Relaxed structures from a DFT study of P substituting for Si at the coincidence interface of tetragonal MoSi2(110) with Si-terminated 3C-SiC(111)

They can include metastable forms and reference structures, such as a clean host or a free molecule. Learned potentials proposed many of the starting structures, and made any amorphous part.

A periodic cell (C36Mo24PSi83), relaxed in r2SCAN with the first 30 atoms held:
144
Lattice="9.0347 0 0 4.4959 7.8367 0 -0.4958 0.0552 24.0466" pbc="T T T"
Si 1.462 2.623 20.817
Si 4.448 2.596 20.824
Si 2.939 5.212 20.77
Si 4.48 7.847 20.835
Si 7.48 7.832 20.814
Si 10.461 7.825 20.773
Si 7.458 2.603 20.939
Si 5.952 5.205 20.933
Si 8.965 5.215 20.911
C 11.989 6.964 21.324
C 2.941 1.724 21.387
C 5.919 1.68 21.503
C 4.384 4.33 21.497
C 7.455 4.339 21.492
C 10.521 4.354 21.494
C 8.992 6.992 21.493
C 9.02 1.738 21.565
C 5.98 6.989 21.563
Si 11.907 6.914 23.203
Si 2.877 1.684 23.277
Si 9.576 2.962 23.502
Mo 2.838 4.301 23.549
Si 7.32 6.858 23.499
Mo 5.127 0.347 23.55
Mo 0.604 0.367 23.583
Si 7.329 1.659 23.645
Si 5.136 2.99 23.623
Si 5.071 5.556 23.643
Mo 7.377 4.29 23.733
Si 9.638 5.598 23.667
Si 2.204 0.955 1.704
Si 2.233 3.575 1.734
Si 4.481 7.506 1.707
Si 8.987 7.513 1.732
Si 6.722 0.934 1.769
Mo 4.47 2.268 1.787
Mo 8.995 2.271 1.815
Si 6.738 3.581 1.827
Si 4.433 4.884 1.768
Si 8.985 4.882 1.823
Mo 6.725 6.19 1.815
Mo 11.247 6.192 1.815
Mo 1.092 0.313 4.048
Mo 5.608 0.32 4.048
Si 3.356 1.626 4.014
Si 7.881 1.625 4.032
Si 5.584 2.916 4.024
Si 10.111 2.919 4.031
Si 5.606 5.548 4.03
Si 10.135 5.551 4.028
Si 7.84 6.841 4.028
Si 12.362 6.841 4.036
Mo 3.343 4.227 4.051
Mo 7.859 4.234 4.076
Si 2.196 0.96 6.266
Si 6.731 0.966 6.294
Mo 4.46 2.266 6.317
Mo 8.996 2.276 6.316
Si 2.21 3.6 6.291
Si 6.75 3.592 6.308
Si 4.453 4.881 6.296
Si 8.979 4.882 6.321
Mo 6.724 6.197 6.314
Mo 11.243 6.199 6.301
Si 4.473 7.507 6.304
Si 8.994 7.493 6.277
Mo 5.595 0.334 8.516
P 3.364 1.642 8.519
Si 5.647 2.96 8.534
Mo 3.326 4.21 8.523
Mo 1.098 0.326 8.568
Si 7.895 1.63 8.588
Si 10.088 2.93 8.629
Mo 7.878 4.239 8.602
Si 5.606 5.564 8.575
Si 10.138 5.553 8.606
Si 7.856 6.821 8.565
Si 12.368 6.848 8.59
Mo 4.463 2.298 10.586
Mo 11.256 6.2 10.748
Si 2.251 0.949 10.819
Si 6.682 0.972 10.758
Si 4.465 4.889 10.754
Mo 6.714 6.209 10.785
Si 8.992 7.52 10.764
Mo 9.013 2.249 10.912
Si 2.244 3.593 10.862
Si 6.696 3.591 10.865
Si 4.476 7.46 10.919
Si 8.989 4.922 10.979
Si 4.459 2.569 13.111
Si 2.914 5.233 13.195
Si 6.015 5.255 13.217
Si 7.399 7.744 13.208
Si 10.491 7.777 13.2
Si 1.409 2.608 13.252
Si 7.507 2.635 13.272
Si 8.97 5.166 13.302
Si 4.455 7.844 13.333
C 2.94 1.697 13.805
C 5.985 1.713 13.826
C 4.464 4.34 13.792
C 8.959 6.939 13.85
C 10.489 4.332 13.932
C 11.986 6.958 13.924
C 8.976 1.74 13.971
C 7.463 4.345 13.964
C 5.929 6.958 13.978
Si 2.95 1.718 15.725
Si 5.979 1.727 15.75
Si 4.463 4.342 15.728
Si 8.98 1.741 15.846
Si 7.464 4.34 15.823
Si 10.48 4.333 15.798
Si 8.96 6.949 15.766
Si 5.949 6.956 15.834
Si 11.982 6.956 15.81
C 1.463 0.868 16.436
C 4.46 0.86 16.373
C 7.473 0.862 16.44
C 2.963 3.455 16.38
C 5.956 3.465 16.422
C 4.448 6.07 16.431
C 7.463 6.081 16.45
C 10.464 6.08 16.41
C 8.971 3.48 16.47
Si 1.463 0.868 18.31
Si 4.462 0.86 18.274
Si 7.477 0.863 18.323
Si 2.956 3.465 18.276
Si 5.962 3.47 18.333
Si 4.451 6.079 18.315
Si 7.46 6.072 18.344
Si 10.462 6.08 18.296
Si 8.961 3.478 18.355
C 1.443 2.609 18.94
C 4.456 2.595 18.934
C 2.938 5.205 18.897
C 4.462 7.833 18.944
C 7.46 7.818 18.936
C 10.458 7.824 18.9
C 7.463 2.585 19.006
C 5.941 5.215 18.998
C 8.974 5.219 18.995

A periodic cell (C36Mo24PSi83), relaxed in r2SCAN with the first 30 atoms held:
144
Lattice="9.0347 0 0 4.4959 7.8367 0 -0.4958 0.0552 24.0466" pbc="T T T"
Si 1.462 2.623 20.817
Si 4.448 2.596 20.824
Si 2.939 5.212 20.77
Si 4.48 7.847 20.835
Si 7.48 7.832 20.814
Si 10.461 7.825 20.773
Si 7.458 2.603 20.939
Si 5.952 5.205 20.933
Si 8.965 5.215 20.911
C 11.989 6.964 21.324
C 2.941 1.724 21.387
C 5.919 1.68 21.503
C 4.384 4.33 21.497
C 7.455 4.339 21.492
C 10.521 4.354 21.494
C 8.992 6.992 21.493
C 9.02 1.738 21.565
C 5.98 6.989 21.563
Si 11.907 6.914 23.203
Si 2.877 1.684 23.277
Si 9.576 2.962 23.502
Mo 2.838 4.301 23.549
Si 7.32 6.858 23.499
Mo 5.127 0.347 23.55
Mo 0.604 0.367 23.583
Si 7.329 1.659 23.645
Si 5.136 2.99 23.623
Si 5.071 5.556 23.643
Mo 7.377 4.29 23.733
Si 9.638 5.598 23.667
Si 2.204 0.971 1.703
Si 2.232 3.591 1.735
Si 4.481 7.522 1.711
Si 8.985 7.529 1.734
Si 6.722 0.951 1.77
Mo 4.469 2.284 1.779
Mo 8.995 2.287 1.81
Si 6.735 3.597 1.828
Si 4.434 4.902 1.768
Si 8.986 4.9 1.822
Mo 6.726 6.206 1.808
Mo 11.248 6.21 1.806
Mo 1.092 0.346 4.041
Mo 5.607 0.347 4.038
Si 3.351 1.655 4.012
Si 7.877 1.657 4.03
Si 5.582 2.948 4.024
Si 10.112 2.952 4.03
Mo 3.339 4.262 4.039
Si 5.605 5.58 4.028
Si 10.133 5.583 4.026
Si 7.84 6.874 4.029
Si 12.361 6.873 4.033
Mo 7.859 4.265 4.064
Si 2.2 1.009 6.292
Si 6.728 1.011 6.288
Mo 4.47 2.32 6.272
Mo 8.991 2.324 6.3
Si 2.216 3.634 6.298
Si 6.745 3.639 6.301
Si 4.453 4.932 6.289
Si 8.98 4.934 6.306
Mo 6.721 6.242 6.3
Mo 11.237 6.244 6.289
Si 4.467 7.553 6.301
Si 8.983 7.552 6.292
Mo 5.609 0.382 8.512
Si 3.333 1.685 8.526
Si 5.598 2.997 8.497
Mo 3.329 4.3 8.507
Mo 1.075 0.376 8.573
Si 7.875 1.683 8.564
Si 10.098 2.987 8.598
Mo 7.851 4.3 8.585
Si 5.589 5.622 8.565
Si 10.127 5.615 8.604
Si 7.84 6.905 8.57
Si 12.358 6.905 8.598
Mo 4.495 2.381 10.613
Si 2.226 1.044 10.797
Si 6.714 1.023 10.79
Mo 8.946 2.39 10.831
Si 2.246 3.649 10.817
P 6.73 3.679 10.768
Si 4.436 4.974 10.785
Mo 6.708 6.21 10.791
Mo 11.247 6.266 10.755
Si 8.992 7.616 10.779
Si 9.029 5.013 10.965
Si 4.474 7.57 10.983
Si 4.455 2.546 13.124
Si 1.372 2.549 13.233
Si 7.538 2.558 13.25
Si 2.904 5.199 13.207
Si 6.003 5.224 13.231
Si 7.396 7.707 13.217
Si 10.483 7.736 13.211
Si 8.957 5.138 13.297
Si 4.453 7.784 13.365
C 2.93 1.665 13.797
C 5.984 1.679 13.821
C 4.455 4.312 13.807
C 7.456 4.287 13.935
C 10.473 4.285 13.914
C 8.951 6.903 13.868
C 11.972 6.914 13.948
C 8.978 1.674 14.01
C 5.936 6.914 14.005
Si 2.944 1.691 15.721
Si 5.978 1.7 15.747
Si 4.458 4.319 15.737
Si 7.461 4.306 15.806
Si 10.472 4.301 15.79
Si 8.955 6.921 15.774
Si 11.973 6.925 15.825
Si 8.98 1.702 15.86
Si 5.952 6.926 15.851
C 4.457 0.836 16.373
C 2.957 3.43 16.38
C 5.954 3.439 16.421
C 4.445 6.045 16.445
C 10.457 6.047 16.417
C 1.467 0.839 16.451
C 7.466 0.834 16.452
C 8.966 3.45 16.468
C 7.464 6.045 16.456
Si 4.46 0.845 18.272
Si 7.473 0.846 18.327
Si 1.464 0.851 18.316
Si 2.953 3.45 18.275
Si 5.961 3.455 18.332
Si 4.449 6.064 18.322
Si 7.46 6.052 18.346
Si 10.458 6.061 18.299
Si 8.958 3.462 18.352
C 1.441 2.596 18.943
C 4.454 2.583 18.934
C 2.936 5.19 18.901
C 4.461 7.82 18.95
C 7.461 7.801 18.94
C 10.455 7.809 18.904
C 7.461 2.571 19.009
C 5.94 5.2 19.003
C 8.973 5.203 19.001

A periodic cell (C36Mo24PSi83), relaxed in r2SCAN with the first 30 atoms held:
144
Lattice="9.0347 0 0 4.4959 7.8367 0 -0.4958 0.0552 24.0466" pbc="T T T"
Si 1.462 2.623 20.817
Si 4.448 2.596 20.824
Si 2.939 5.212 20.77
Si 4.48 7.847 20.835
Si 7.48 7.832 20.814
Si 10.461 7.825 20.773
Si 7.458 2.603 20.939
Si 5.952 5.205 20.933
Si 8.965 5.215 20.911
C 11.989 6.964 21.324
C 2.941 1.724 21.387
C 5.919 1.68 21.503
C 4.384 4.33 21.497
C 7.455 4.339 21.492
C 10.521 4.354 21.494
C 8.992 6.992 21.493
C 9.02 1.738 21.565
C 5.98 6.989 21.563
Si 11.907 6.914 23.203
Si 2.877 1.684 23.277
Si 9.576 2.962 23.502
Mo 2.838 4.301 23.549
Si 7.32 6.858 23.499
Mo 5.127 0.347 23.55
Mo 0.604 0.367 23.583
Si 7.329 1.659 23.645
Si 5.136 2.99 23.623
Si 5.071 5.556 23.643
Mo 7.377 4.29 23.733
Si 9.638 5.598 23.667
Si 2.205 0.961 1.703
Si 2.233 3.58 1.735
Si 4.482 7.511 1.71
Si 8.987 7.518 1.734
Si 6.723 0.94 1.77
Mo 4.47 2.273 1.78
Mo 8.996 2.276 1.811
Si 6.737 3.586 1.827
Si 4.434 4.89 1.768
Si 8.986 4.889 1.823
Mo 6.726 6.195 1.81
Mo 11.248 6.198 1.807
Mo 1.093 0.325 4.042
Mo 5.609 0.327 4.04
Si 3.354 1.634 4.013
Si 7.88 1.636 4.03
Si 5.584 2.926 4.024
Si 10.112 2.93 4.03
Mo 3.341 4.24 4.042
Si 5.607 5.558 4.028
Si 10.134 5.561 4.027
Si 7.842 6.852 4.027
Si 12.362 6.852 4.032
Mo 7.86 4.243 4.066
Si 2.203 0.977 6.288
Si 6.733 0.98 6.29
Mo 4.474 2.29 6.282
Mo 8.995 2.292 6.307
Si 2.217 3.602 6.287
Si 6.749 3.608 6.301
Si 4.454 4.898 6.292
Si 8.981 4.899 6.318
Mo 6.726 6.211 6.298
Mo 11.239 6.21 6.29
Si 4.472 7.522 6.293
Si 8.989 7.519 6.288
Mo 5.615 0.339 8.526
Si 3.336 1.646 8.515
Si 5.623 2.949 8.518
Mo 3.347 4.267 8.532
Si 5.607 5.574 8.55
Mo 1.08 0.333 8.562
Si 7.883 1.657 8.582
Si 10.1 2.936 8.617
Mo 7.871 4.263 8.582
Si 10.133 5.566 8.608
Si 7.845 6.86 8.567
Si 12.36 6.876 8.569
Mo 4.469 2.363 10.613
P 4.446 4.893 10.682
Mo 11.283 6.183 10.748
Si 2.246 0.973 10.781
Si 6.691 0.982 10.768
Mo 6.688 6.199 10.785
Si 8.985 7.558 10.767
Mo 9.003 2.291 10.881
Si 2.211 3.575 10.854
Si 6.733 3.586 10.867
Si 4.47 7.529 10.941
Si 8.986 4.958 10.966
Si 4.457 2.567 13.13
Si 1.4 2.588 13.248
Si 2.904 5.219 13.2
Si 6.015 5.236 13.218
Si 7.393 7.733 13.212
Si 10.488 7.772 13.209
Si 7.512 2.615 13.273
Si 8.966 5.158 13.305
Si 4.453 7.807 13.338
C 2.936 1.685 13.808
C 5.983 1.705 13.834
C 4.458 4.336 13.797
C 10.48 4.314 13.932
C 8.955 6.931 13.853
C 11.975 6.943 13.935
C 8.975 1.71 13.971
C 7.465 4.328 13.966
C 5.932 6.938 13.989
Si 2.947 1.708 15.726
Si 4.459 4.336 15.729
Si 5.978 1.719 15.755
Si 8.979 1.726 15.846
Si 7.464 4.329 15.824
Si 10.475 4.322 15.799
Si 5.949 6.944 15.841
Si 8.957 6.941 15.77
Si 11.976 6.946 15.817
C 1.462 0.857 16.44
C 4.458 0.852 16.376
C 7.47 0.853 16.445
C 2.96 3.447 16.381
C 5.954 3.458 16.424
C 4.445 6.062 16.437
C 10.46 6.069 16.414
C 8.968 3.467 16.471
C 7.463 6.07 16.455
Si 1.462 0.862 18.312
Si 4.461 0.855 18.275
Si 7.476 0.858 18.325
Si 2.955 3.46 18.276
Si 5.96 3.466 18.334
Si 4.45 6.075 18.318
Si 7.459 6.066 18.346
Si 10.459 6.074 18.298
Si 8.959 3.471 18.355
C 1.442 2.604 18.942
C 4.455 2.591 18.935
C 2.937 5.2 18.899
C 4.461 7.829 18.947
C 7.459 7.813 18.938
C 10.457 7.819 18.902
C 7.461 2.58 19.008
C 5.94 5.211 19.001
C 8.973 5.213 18.998

A slab (C36Mo24PSi83, net moment 1.8 μB), relaxed in r2SCAN with the first 30 atoms held:
144
Lattice="9.0347 0 0 4.4959 7.8367 0 0 0 34.61" pbc="T T F"
Si 11.976 5.209 14.015
Si 10.463 7.821 14.015
Si 9.02 0.008 14.079
Si 4.449 2.593 14.068
Si 10.499 2.619 14.06
Si 7.482 7.828 14.06
Si 7.46 2.6 14.18
Si 5.953 5.201 14.18
Si 8.967 5.21 14.155
C 2.943 1.721 14.632
C 11.991 6.961 14.568
C 5.921 1.676 14.744
C 4.386 4.327 14.744
C 7.457 4.336 14.736
C 10.523 4.35 14.737
C 8.995 6.988 14.737
C 9.022 1.736 14.808
C 5.981 6.987 14.808
Si 11.908 6.913 16.448
Si 2.877 1.683 16.521
Si 9.576 2.962 16.745
Si 7.32 6.857 16.745
Mo 5.128 0.347 16.794
Mo 0.604 0.366 16.828
Mo 2.838 4.3 16.794
Si 7.329 1.659 16.888
Si 5.136 2.991 16.867
Si 5.072 5.556 16.888
Si 9.637 5.598 16.912
Mo 7.377 4.289 16.978
P 8.97 3.475 4.744
Si 4.468 2.634 6.436
Si 7.437 7.814 6.432
Si 7.599 2.674 6.49
Si 10.361 2.674 6.478
Si 8.972 5.068 6.485
Si 10.494 7.817 6.452
Si 8.991 0.018 6.557
Si 5.982 5.199 6.573
Si 11.97 5.198 6.575
C 2.917 1.756 6.974
C 6.014 1.758 6.998
C 8.965 6.904 6.985
C 5.96 6.955 7.131
C 11.981 6.955 7.13
C 8.984 1.718 7.246
C 4.461 4.34 7.152
C 10.493 4.347 7.242
C 7.456 4.349 7.252
Si 2.942 1.74 8.944
Si 5.99 1.744 8.97
Si 4.462 4.338 9.05
Si 8.961 6.931 8.961
Si 5.963 6.955 9.037
Si 11.976 6.956 9.037
Si 8.984 1.728 9.088
Si 7.463 4.343 9.096
Si 10.48 4.341 9.085
C 4.461 0.859 9.55
C 1.474 0.862 9.657
C 7.468 0.861 9.668
C 2.957 3.453 9.656
C 5.962 3.46 9.693
C 8.97 3.472 9.723
C 4.455 6.087 9.664
C 7.468 6.089 9.683
C 10.461 6.092 9.654
Si 1.469 0.864 11.544
Si 4.463 0.858 11.495
Si 2.954 3.461 11.54
Si 10.46 6.085 11.541
Si 7.474 0.862 11.56
Si 5.966 3.465 11.594
Si 8.961 3.474 11.605
Si 4.455 6.088 11.559
Si 7.463 6.076 11.584
C 11.976 5.208 12.135
C 10.456 7.827 12.135
C 9.003 0.001 12.179
C 4.457 2.589 12.174
C 10.477 2.602 12.184
C 5.944 5.216 12.237
C 8.975 5.218 12.235
C 7.465 7.82 12.171
C 7.466 2.58 12.252
Si 1.711 1.007 19
Si 10.774 3.626 19.029
Si 8.492 7.565 19.029
Si 13.021 7.558 19.006
Si 6.228 0.986 19.065
Mo 3.975 2.319 19.071
Mo 8.501 2.323 19.101
Si 6.24 3.631 19.121
Si 3.94 4.936 19.065
Si 8.493 4.935 19.118
Mo 6.231 6.242 19.101
Mo 10.753 6.244 19.1
Mo 0.6 0.364 21.335
Mo 5.116 0.364 21.337
Si 2.86 1.673 21.313
Si 7.384 1.675 21.326
Si 5.09 2.965 21.325
Si 9.621 2.97 21.329
Mo 2.847 4.281 21.337
Si 5.113 5.596 21.326
Si 9.64 5.6 21.321
Si 7.349 6.892 21.329
Si 11.87 6.891 21.333
Mo 7.365 4.282 21.355
Si 1.718 1.012 23.588
Si 6.24 1.013 23.587
Mo 3.977 2.32 23.578
Mo 8.505 2.317 23.588
Si 6.248 3.635 23.614
Si 10.756 3.631 23.6
Si 3.97 4.933 23.587
Si 8.489 4.933 23.593
Mo 6.228 6.249 23.588
Mo 10.745 6.24 23.6
Si 8.487 7.548 23.6
Si 13.011 7.553 23.596
Mo 0.599 0.363 25.837
Mo 5.118 0.372 25.824
Si 5.104 2.972 25.845
Mo 2.855 4.279 25.824
Mo 7.341 4.268 25.794
Si 2.858 1.672 25.851
Si 7.392 1.679 25.881
Si 9.599 3 25.908
Si 5.121 5.601 25.881
Si 9.617 5.586 25.917
Si 7.364 6.858 25.908
Si 11.85 6.88 25.882
Mo 4.003 2.335 27.982
Si 6.256 3.64 28.043
Mo 10.736 6.234 28.044
Si 1.755 1.033 28.082
Si 6.211 1.022 28.084
Mo 8.524 2.308 28.056
Si 10.812 3.613 28.121
Si 3.963 4.904 28.084
Mo 6.229 6.269 28.056
Si 8.5 7.605 28.121
Si 13.011 7.553 28.069

A slab (C36Mo24PSi83, net moment 8.6 μB), relaxed in r2SCAN with the first 30 atoms held:
144
Lattice="9.0347 0 0 4.4959 7.8367 0 0 0 34.61" pbc="T T F"
Si 11.976 5.209 14.015
Si 10.463 7.821 14.015
Si 9.02 0.008 14.079
Si 4.449 2.593 14.068
Si 10.499 2.619 14.06
Si 7.482 7.828 14.06
Si 7.46 2.6 14.18
Si 5.953 5.201 14.18
Si 8.967 5.21 14.155
C 2.943 1.721 14.632
C 11.991 6.961 14.568
C 5.921 1.676 14.744
C 4.386 4.327 14.744
C 7.457 4.336 14.736
C 10.523 4.35 14.737
C 8.995 6.988 14.737
C 9.022 1.736 14.808
C 5.981 6.987 14.808
Si 11.908 6.913 16.448
Si 2.877 1.683 16.521
Si 9.576 2.962 16.745
Si 7.32 6.857 16.745
Mo 5.128 0.347 16.794
Mo 0.604 0.366 16.828
Mo 2.838 4.3 16.794
Si 7.329 1.659 16.888
Si 5.136 2.991 16.867
Si 5.072 5.556 16.888
Si 9.637 5.598 16.912
Mo 7.377 4.289 16.978
Si 4.469 2.605 6.505
Si 7.476 2.604 6.509
Si 10.484 2.603 6.497
Si 5.964 5.213 6.509
Si 8.971 5.212 6.506
Si 11.987 5.213 6.515
Si 7.46 7.823 6.497
Si 10.472 7.828 6.515
Si 13.486 7.827 6.512
C 2.959 1.731 7.111
C 5.972 1.733 7.138
C 8.983 1.733 7.132
C 4.46 4.343 7.138
C 7.469 4.342 7.14
C 10.478 4.34 7.128
C 5.958 6.955 7.132
C 8.965 6.954 7.128
C 11.98 6.955 7.132
Si 2.959 1.73 9.01
Si 5.972 1.734 9.038
Si 8.982 1.734 9.032
Si 4.462 4.343 9.038
Si 7.467 4.341 9.039
Si 10.474 4.339 9.028
Si 5.959 6.953 9.032
Si 8.961 6.951 9.028
Si 11.979 6.955 9.033
C 4.46 0.86 9.647
C 2.951 3.466 9.647
C 10.469 6.08 9.649
C 1.459 0.862 9.651
C 7.481 0.861 9.663
C 5.968 3.473 9.685
C 8.97 3.472 9.678
C 4.455 6.086 9.663
C 7.46 6.077 9.678
Si 1.461 0.863 11.542
Si 4.463 0.858 11.535
Si 2.951 3.469 11.535
Si 10.466 6.078 11.539
Si 7.483 0.861 11.558
Si 5.969 3.474 11.591
Si 8.961 3.474 11.582
Si 4.456 6.087 11.558
Si 7.458 6.069 11.582
C 11.978 5.209 12.14
C 10.464 7.823 12.14
C 4.457 2.598 12.178
C 7.468 2.582 12.242
C 10.475 2.604 12.176
C 5.941 5.218 12.242
C 8.975 5.215 12.227
C 7.457 7.815 12.176
C 13.499 7.835 12.183
Si 1.711 1.007 18.997
Si 10.775 3.627 19.027
Si 8.493 7.566 19.027
Si 13.024 7.56 19.003
Si 6.228 0.986 19.062
Mo 3.977 2.32 19.077
Mo 8.502 2.323 19.106
Si 6.243 3.632 19.12
Si 3.94 4.937 19.062
Si 8.492 4.935 19.116
Mo 6.231 6.243 19.106
Mo 10.753 6.245 19.104
Mo 0.602 0.366 21.345
Mo 5.116 0.367 21.343
Si 2.862 1.675 21.311
Si 7.387 1.675 21.322
Si 5.09 2.965 21.322
Si 9.622 2.97 21.325
Mo 2.85 4.281 21.343
Si 5.114 5.599 21.322
Si 9.643 5.602 21.319
Si 7.349 6.893 21.325
Si 11.873 6.894 21.327
Mo 7.367 4.284 21.364
Si 1.72 1.014 23.59
Si 6.242 1.014 23.588
Mo 3.982 2.324 23.601
Mo 8.502 2.326 23.604
Si 6.243 3.633 23.589
Si 10.766 3.636 23.588
Si 3.971 4.936 23.588
Si 8.491 4.935 23.594
Mo 6.233 6.243 23.604
Mo 10.755 6.246 23.599
Si 8.496 7.554 23.588
Si 13.015 7.555 23.597
Mo 5.124 0.366 25.838
Mo 2.853 4.288 25.838
Mo 0.601 0.365 25.863
Si 2.87 1.68 25.881
Si 7.391 1.685 25.877
Si 5.092 2.967 25.86
Si 9.625 2.967 25.866
Mo 7.384 4.294 25.858
Si 5.124 5.598 25.877
Si 9.639 5.6 25.857
Si 7.348 6.898 25.866
Si 11.86 6.887 25.888
Mo 3.989 2.328 28.022
Mo 8.492 2.374 28.02
Mo 6.27 6.21 28.02
Mo 10.703 6.217 28.025
Si 1.677 0.989 28.149
Si 6.229 0.979 28.122
Si 6.198 3.607 28.068
Si 10.832 3.612 28.117
Si 3.934 4.941 28.122
P 8.419 4.894 28.108
Si 8.508 7.624 28.117
Si 13.028 7.563 28.154

A slab (C36Mo24PSi83, net moment 8.6 μB), relaxed in r2SCAN with the first 30 atoms held:
144
Lattice="9.0347 0 0 4.4959 7.8367 0 0 0 34.61" pbc="T T F"
Si 11.976 5.209 14.015
Si 10.463 7.821 14.015
Si 9.02 0.008 14.079
Si 4.449 2.593 14.068
Si 10.499 2.619 14.06
Si 7.482 7.828 14.06
Si 7.46 2.6 14.18
Si 5.953 5.201 14.18
Si 8.967 5.21 14.155
C 2.943 1.721 14.632
C 11.991 6.961 14.568
C 5.921 1.676 14.744
C 4.386 4.327 14.744
C 7.457 4.336 14.736
C 10.523 4.35 14.737
C 8.995 6.988 14.737
C 9.022 1.736 14.808
C 5.981 6.987 14.808
Si 11.908 6.913 16.448
Si 2.877 1.683 16.521
Si 9.576 2.962 16.745
Si 7.32 6.857 16.745
Mo 5.128 0.347 16.794
Mo 0.604 0.366 16.828
Mo 2.838 4.3 16.794
Si 7.329 1.659 16.888
Si 5.136 2.991 16.867
Si 5.072 5.556 16.888
Si 9.637 5.598 16.912
Mo 7.377 4.289 16.978
Si 4.469 2.605 6.505
Si 7.476 2.604 6.509
Si 10.484 2.603 6.497
Si 5.964 5.213 6.509
Si 8.971 5.212 6.506
Si 11.987 5.212 6.515
Si 7.46 7.823 6.497
Si 10.472 7.828 6.515
Si 13.486 7.827 6.512
C 2.959 1.731 7.111
C 5.972 1.733 7.137
C 8.983 1.733 7.132
C 4.461 4.343 7.137
C 7.469 4.342 7.14
C 10.478 4.34 7.128
C 5.958 6.954 7.132
C 8.965 6.954 7.128
C 11.98 6.955 7.132
Si 2.959 1.73 9.01
Si 5.973 1.734 9.037
Si 8.982 1.734 9.032
Si 4.462 4.343 9.037
Si 7.467 4.341 9.039
Si 10.474 4.339 9.028
Si 5.959 6.953 9.032
Si 8.961 6.951 9.028
Si 11.979 6.955 9.033
C 4.46 0.86 9.647
C 2.951 3.466 9.647
C 10.469 6.08 9.649
C 1.459 0.862 9.651
C 7.481 0.861 9.663
C 5.968 3.473 9.685
C 8.97 3.472 9.678
C 4.455 6.086 9.663
C 7.46 6.077 9.678
Si 1.461 0.863 11.542
Si 4.463 0.858 11.535
Si 2.951 3.469 11.535
Si 10.466 6.078 11.539
Si 7.483 0.861 11.558
Si 5.969 3.474 11.59
Si 8.961 3.474 11.582
Si 4.456 6.087 11.558
Si 7.458 6.069 11.582
C 11.978 5.209 12.14
C 10.464 7.823 12.14
C 4.457 2.598 12.178
C 7.468 2.582 12.242
C 10.475 2.604 12.176
C 5.941 5.218 12.242
C 8.975 5.215 12.226
C 7.457 7.815 12.176
C 13.499 7.835 12.183
Si 1.709 1.006 18.996
Si 10.773 3.626 19.025
Si 8.492 7.565 19.025
Si 13.021 7.558 18.999
Si 6.227 0.985 19.061
Mo 3.976 2.319 19.08
Mo 8.5 2.322 19.108
Si 6.242 3.632 19.118
Si 3.939 4.936 19.061
Si 8.49 4.934 19.115
Mo 6.23 6.242 19.108
Mo 10.751 6.243 19.108
Mo 0.599 0.363 21.342
Mo 5.113 0.368 21.348
Si 2.863 1.674 21.308
Si 7.384 1.673 21.322
Si 5.088 2.964 21.32
Si 9.618 2.968 21.323
Mo 2.849 4.277 21.348
Si 5.112 5.597 21.322
Si 9.64 5.6 21.318
Si 7.346 6.891 21.323
Si 11.87 6.891 21.328
Mo 7.364 4.281 21.368
Si 1.711 1.008 23.557
Si 6.236 1.013 23.59
Mo 3.967 2.314 23.628
Mo 8.503 2.321 23.605
Si 6.243 3.633 23.595
Si 10.754 3.641 23.582
Si 3.967 4.929 23.59
Si 8.488 4.933 23.598
Mo 6.23 6.245 23.605
Mo 10.752 6.244 23.607
Si 8.496 7.541 23.582
Si 13.014 7.554 23.595
Mo 0.619 0.375 25.843
Mo 5.094 0.376 25.841
Mo 2.846 4.256 25.841
Mo 7.369 4.284 25.845
P 2.899 1.695 25.872
Si 7.396 1.672 25.879
Si 5.134 2.99 25.871
Si 9.598 2.984 25.882
Si 5.116 5.607 25.879
Si 9.643 5.601 25.879
Si 7.351 6.865 25.882
Si 11.866 6.889 25.875
Mo 3.958 2.309 27.97
Mo 8.5 2.321 28.028
Mo 6.228 6.242 28.028
Mo 10.755 6.245 28.02
Si 6.203 1.007 28.12
Si 6.264 3.644 28.126
Si 10.772 3.655 28.136
Si 3.946 4.904 28.12
Si 8.463 4.918 28.122
Si 8.517 7.549 28.136
Si 13.027 7.562 28.111
Si 1.676 0.987 28.164
